Relaxed structures: Im-3m Li(100) on Pm-3m TbHg(100)

10 cells of Li(100) on 9 of TbHg(100), with [013] along [010]; the film is strained by +0.9% and +0.9% in the plane and −1.3% along its normal. The learned potential PET-MAD placed the film on the substrate, for up to three pairs of terminations. DFT then relaxed up to 6 Å on each side of the interface, with the rest of the substrate held and the rest of the film rigid, and the same atoms of each slab alone.

The interface (Hg36Li70Tb36), relaxed in r2SCAN+rVV10:
142
Lattice="11.0839 0 0 0 11.0839 0 0 0 38.4" pbc="T T F"
Tb 0.001 3.691 7.145
Tb 3.696 3.691 7.145
Tb 7.391 3.691 7.145
Tb 0.001 7.385 7.145
Tb 3.696 7.385 7.145
Tb 7.391 7.385 7.145
Tb 0.001 11.08 7.145
Tb 3.696 11.08 7.145
Tb 7.391 11.08 7.145
Hg 1.847 1.851 8.807
Hg 5.542 1.851 8.807
Hg 9.236 1.851 8.807
Hg 1.847 5.545 8.807
Hg 5.542 5.545 8.807
Hg 9.236 5.545 8.807
Hg 1.847 9.24 8.807
Hg 5.542 9.24 8.807
Hg 9.236 9.24 8.807
Tb 0.001 3.691 10.784
Tb 3.695 3.691 10.784
Tb 7.39 3.691 10.784
Tb 0.001 7.386 10.784
Tb 3.695 7.386 10.784
Tb 7.39 7.386 10.784
Tb 0.001 11.08 10.784
Tb 3.695 11.08 10.784
Tb 7.39 11.08 10.784
Hg 1.847 1.847 12.591
Hg 5.542 1.847 12.591
Hg 9.237 1.847 12.591
Hg 1.847 5.542 12.591
Hg 5.542 5.542 12.591
Hg 9.237 5.542 12.591
Hg 1.847 9.237 12.591
Hg 5.542 9.237 12.591
Hg 9.237 9.237 12.591
Tb 0 0 14.438
Tb 3.695 0 14.438
Tb 7.389 0 14.438
Tb 0 3.695 14.438
Tb 3.695 3.695 14.438
Tb 7.389 3.695 14.438
Tb 0 7.389 14.438
Tb 3.695 7.389 14.438
Tb 7.389 7.389 14.438
Hg 9.222 1.845 16.19
Hg 9.239 5.541 16.193
Hg 9.241 9.244 16.184
Hg 1.976 1.805 16.318
Hg 5.409 1.799 16.328
Hg 1.95 5.546 16.272
Hg 5.436 5.544 16.271
Hg 1.973 9.282 16.325
Hg 5.413 9.273 16.319
Tb 0.022 3.704 17.946
Tb 7.364 3.68 17.943
Tb 0.013 7.419 17.95
Tb 11.068 0.043 17.992
Tb 7.38 7.38 17.952
Tb 7.382 11.042 18.002
Tb 3.674 3.692 18.293
Tb 3.713 7.379 18.29
Tb 3.682 11.073 18.536
Hg 9.236 5.525 19.636
Hg 9.264 1.935 19.747
Hg 9.2 9.178 19.78
Hg 5.75 5.455 19.935
Hg 1.608 5.642 19.92
Hg 5.943 1.78 19.977
Hg 5.734 9.062 20.042
Hg 1.412 9.324 19.991
Hg 1.653 1.991 20.052
Li 7.761 3.701 21.148
Li 10.892 3.992 21.128
Li 7.592 7.06 21.118
Li 10.664 7.356 21.144
Li 10.69 0.107 21.151
Li 7.812 11.073 21.152
Li 4.077 2.607 21.446
Li 3.233 8.375 21.435
Li 3.658 5.479 21.479
Li 2.35 0.173 21.941
Li 5.033 10.847 21.877
Li 5.417 7.666 22.625
Li 1.909 3.318 22.705
Li 9.931 2.114 22.805
Li 8.369 8.989 22.776
Li 5.906 4.615 22.866
Li 9.192 5.518 22.876
Li 1.392 6.397 22.869
Li 0.357 9.396 22.915
Li 6.857 1.665 22.955
Li 2.793 8.885 24.338
Li 4.441 2.14 24.365
Li 5.922 9.992 24.444
Li 1.283 1.024 24.452
Li 3.64 5.516 24.497
Li 9.158 11.07 24.5
Li 0.175 4.373 24.629
Li 7.074 6.663 24.619
Li 10.215 7.607 24.639
Li 8.103 3.442 24.665
Li 6.941 1.083 26.168
Li 10.267 2.192 26.168
Li 2.508 3.3 26.168
Li 5.833 4.409 26.168
Li 9.158 5.517 26.168
Li 1.399 6.625 26.168
Li 4.725 7.734 26.168
Li 8.05 8.842 26.168
Li 0.291 9.95 26.168
Li 3.616 11.059 26.168
Li 1.398 1.087 27.831
Li 4.723 2.195 27.831
Li 8.048 3.304 27.831
Li 0.289 4.412 27.831
Li 3.615 5.52 27.831
Li 6.94 6.629 27.831
Li 10.265 7.737 27.831
Li 2.506 8.846 27.831
Li 5.831 9.954 27.831
Li 9.157 11.062 27.831
Li 6.94 1.093 29.475
Li 10.265 2.202 29.475
Li 2.506 3.31 29.475
Li 5.832 4.419 29.475
Li 9.157 5.527 29.475
Li 1.398 6.635 29.475
Li 4.723 7.744 29.475
Li 8.048 8.852 29.475
Li 0.289 9.961 29.475
Li 3.615 11.069 29.475
Li 1.395 1.096 31.298
Li 4.72 2.204 31.298
Li 8.045 3.312 31.298
Li 0.287 4.421 31.298
Li 3.612 5.529 31.298
Li 6.937 6.638 31.298
Li 10.262 7.746 31.298
Li 2.503 8.854 31.298
Li 5.829 9.963 31.298
Li 9.154 11.071 31.298

The strained slab of Im-3m Li(100) alone (Li70), relaxed in r2SCAN+rVV10:
70
Lattice="11.0839 0 0 0 11.0839 0 0 0 24" pbc="T T F"
Li 1.394 1.1 6.884
Li 4.724 2.219 6.875
Li 8.042 3.325 6.907
Li 0.267 4.419 6.899
Li 3.584 5.541 6.892
Li 6.917 6.628 6.888
Li 10.246 7.742 6.875
Li 2.489 8.864 6.896
Li 5.81 9.963 6.87
Li 9.131 11.082 6.877
Li 6.92 1.088 8.697
Li 10.259 2.19 8.706
Li 2.501 3.309 8.704
Li 5.804 4.421 8.706
Li 9.145 5.547 8.715
Li 1.378 6.641 8.705
Li 4.718 7.748 8.705
Li 8.032 8.856 8.694
Li 0.262 9.957 8.692
Li 3.614 11.073 8.693
Li 1.391 1.074 10.342
Li 4.711 2.191 10.349
Li 8.036 3.303 10.335
Li 0.274 4.409 10.339
Li 3.597 5.529 10.35
Li 10.249 7.734 10.348
Li 2.49 8.853 10.341
Li 5.819 9.954 10.35
Li 6.922 6.623 10.354
Li 9.141 11.06 10.351
Li 6.928 1.079 12
Li 10.253 2.187 12
Li 2.494 3.296 12
Li 5.82 4.404 12
Li 9.145 5.513 12
Li 1.386 6.621 12
Li 4.711 7.729 12
Li 8.037 8.838 12
Li 0.278 9.946 12
Li 3.603 11.055 12
Li 1.384 1.082 13.662
Li 4.71 2.191 13.662
Li 8.035 3.299 13.662
Li 0.276 4.408 13.662
Li 3.601 5.516 13.662
Li 6.926 6.624 13.662
Li 10.252 7.733 13.662
Li 2.493 8.841 13.662
Li 5.818 9.95 13.662
Li 9.143 11.058 13.662
Li 6.926 1.089 15.307
Li 10.252 2.197 15.307
Li 2.493 3.306 15.307
Li 5.818 4.414 15.307
Li 9.143 5.523 15.307
Li 1.384 6.631 15.307
Li 4.71 7.739 15.307
Li 8.035 8.848 15.307
Li 0.276 9.956 15.307
Li 3.601 11.065 15.307
Li 1.382 1.091 17.13
Li 4.707 2.2 17.13
Li 8.032 3.308 17.13
Li 0.273 4.416 17.13
Li 3.598 5.525 17.13
Li 6.924 6.633 17.13
Li 10.249 7.742 17.13
Li 2.49 8.85 17.13
Li 5.815 9.958 17.13
Li 9.14 11.067 17.13

The interface (Hg36Li70Tb36), relaxed in r2SCAN+rVV10:
142
Lattice="11.0839 0 0 0 11.0839 0 0 0 38.4" pbc="T T F"
Hg 1.845 1.84 6.754
Hg 5.54 1.84 6.754
Hg 9.235 1.84 6.754
Hg 1.845 5.535 6.754
Hg 5.54 5.535 6.754
Hg 9.235 5.535 6.754
Hg 1.845 9.229 6.754
Hg 5.54 9.229 6.754
Hg 9.235 9.229 6.754
Tb -0.001 3.689 8.405
Tb 3.694 3.689 8.405
Tb 7.388 3.689 8.405
Tb -0.001 7.384 8.405
Tb 3.694 7.384 8.405
Tb 7.388 7.384 8.405
Tb -0.001 11.079 8.405
Tb 3.694 11.079 8.405
Tb 7.388 11.079 8.405
Hg 1.849 1.853 10.285
Hg 5.544 1.853 10.285
Hg 9.239 1.853 10.285
Hg 1.849 5.548 10.285
Hg 5.544 5.548 10.285
Hg 9.239 5.548 10.285
Hg 1.849 9.242 10.285
Hg 5.544 9.242 10.285
Hg 9.239 9.242 10.285
Tb 0 0 12.131
Tb 3.695 0 12.131
Tb 7.389 0 12.131
Tb 0 3.695 12.131
Tb 3.695 3.695 12.131
Tb 7.389 3.695 12.131
Tb 0 7.389 12.131
Tb 3.695 7.389 12.131
Tb 7.389 7.389 12.131
Hg 1.847 1.847 13.979
Hg 5.542 1.847 13.979
Hg 9.237 1.847 13.979
Hg 1.847 5.542 13.979
Hg 5.542 5.542 13.979
Hg 9.237 5.542 13.979
Hg 1.847 9.237 13.979
Hg 5.542 9.237 13.979
Hg 9.237 9.237 13.979
Tb 3.681 0.001 15.758
Tb 7.413 0.014 15.773
Tb 11.071 0.011 15.79
Tb 3.684 3.69 15.783
Tb 7.408 3.691 15.784
Tb 11.07 3.703 15.775
Tb 3.681 7.405 15.756
Tb 7.402 7.381 15.782
Tb 11.071 7.381 15.792
Hg 1.811 1.814 17.648
Hg 5.517 1.85 17.648
Hg 5.528 5.507 17.626
Hg 1.86 5.551 17.638
Hg 5.556 9.28 17.574
Hg 9.254 1.88 17.739
Hg 9.308 9.244 17.703
Hg 1.772 9.254 17.681
Hg 9.243 5.539 17.764
Tb 3.748 7.413 19.239
Tb 7.381 0.01 19.305
Tb 0.051 3.708 19.339
Tb 7.373 7.438 19.29
Tb 3.67 11.058 19.305
Tb 3.658 3.655 19.386
Tb 7.308 3.705 19.351
Tb 0.046 7.38 19.423
Tb 11.059 0.013 19.463
Li 9.114 5.603 21.316
Li 5.403 1.638 21.428
Li 8.994 2.084 21.474
Li 5.588 5.662 21.51
Li 2.09 9.055 21.467
Li 5.641 9.271 21.467
Li 2.36 5.709 21.579
Li 9.186 9.34 21.566
Li 1.734 1.433 21.701
Li 0.485 3.907 22.427
Li 3.415 3.234 22.815
Li 0.311 6.905 22.796
Li 6.465 3.602 22.92
Li 7.642 7.622 22.945
Li 7.222 0.232 22.953
Li 4.178 7.454 23.012
Li 3.715 10.772 22.988
Li 0.23 9.908 23.161
Li 10.341 1.49 23.536
Li 9.038 4.609 23.646
Li 1.617 0.748 24.833
Li 4.805 1.657 24.843
Li 3.402 5.134 24.778
Li 2.256 8.374 24.831
Li 5.747 9.363 24.818
Li 6.585 5.952 24.869
Li 8.997 10.304 24.918
Li 7.948 2.476 25.025
Li 9.961 7.231 24.986
Li 0.345 3.911 25.093
Li 6.82 0.529 26.596
Li 10.145 1.637 26.596
Li 2.386 2.745 26.596
Li 5.712 3.854 26.596
Li 9.037 4.962 26.596
Li 1.278 6.071 26.596
Li 4.603 7.179 26.596
Li 7.928 8.287 26.596
Li 0.169 9.396 26.596
Li 3.495 10.504 26.596
Li 1.276 0.532 28.259
Li 4.601 1.641 28.259
Li 7.927 2.749 28.259
Li 0.168 3.857 28.259
Li 3.493 4.966 28.259
Li 6.818 6.074 28.259
Li 10.143 7.183 28.259
Li 2.385 8.291 28.259
Li 5.71 9.399 28.259
Li 9.035 10.508 28.259
Li 6.818 0.539 29.904
Li 10.143 1.647 29.904
Li 2.385 2.756 29.904
Li 5.71 3.864 29.904
Li 9.035 4.972 29.904
Li 1.276 6.081 29.904
Li 4.601 7.189 29.904
Li 7.927 8.298 29.904
Li 0.168 9.406 29.904
Li 3.493 10.514 29.904
Li 1.273 0.541 31.727
Li 4.599 1.649 31.727
Li 7.924 2.758 31.727
Li 0.165 3.866 31.727
Li 3.49 4.975 31.727
Li 6.815 6.083 31.727
Li 10.141 7.191 31.727
Li 2.382 8.3 31.727
Li 5.707 9.408 31.727
Li 9.032 10.517 31.727
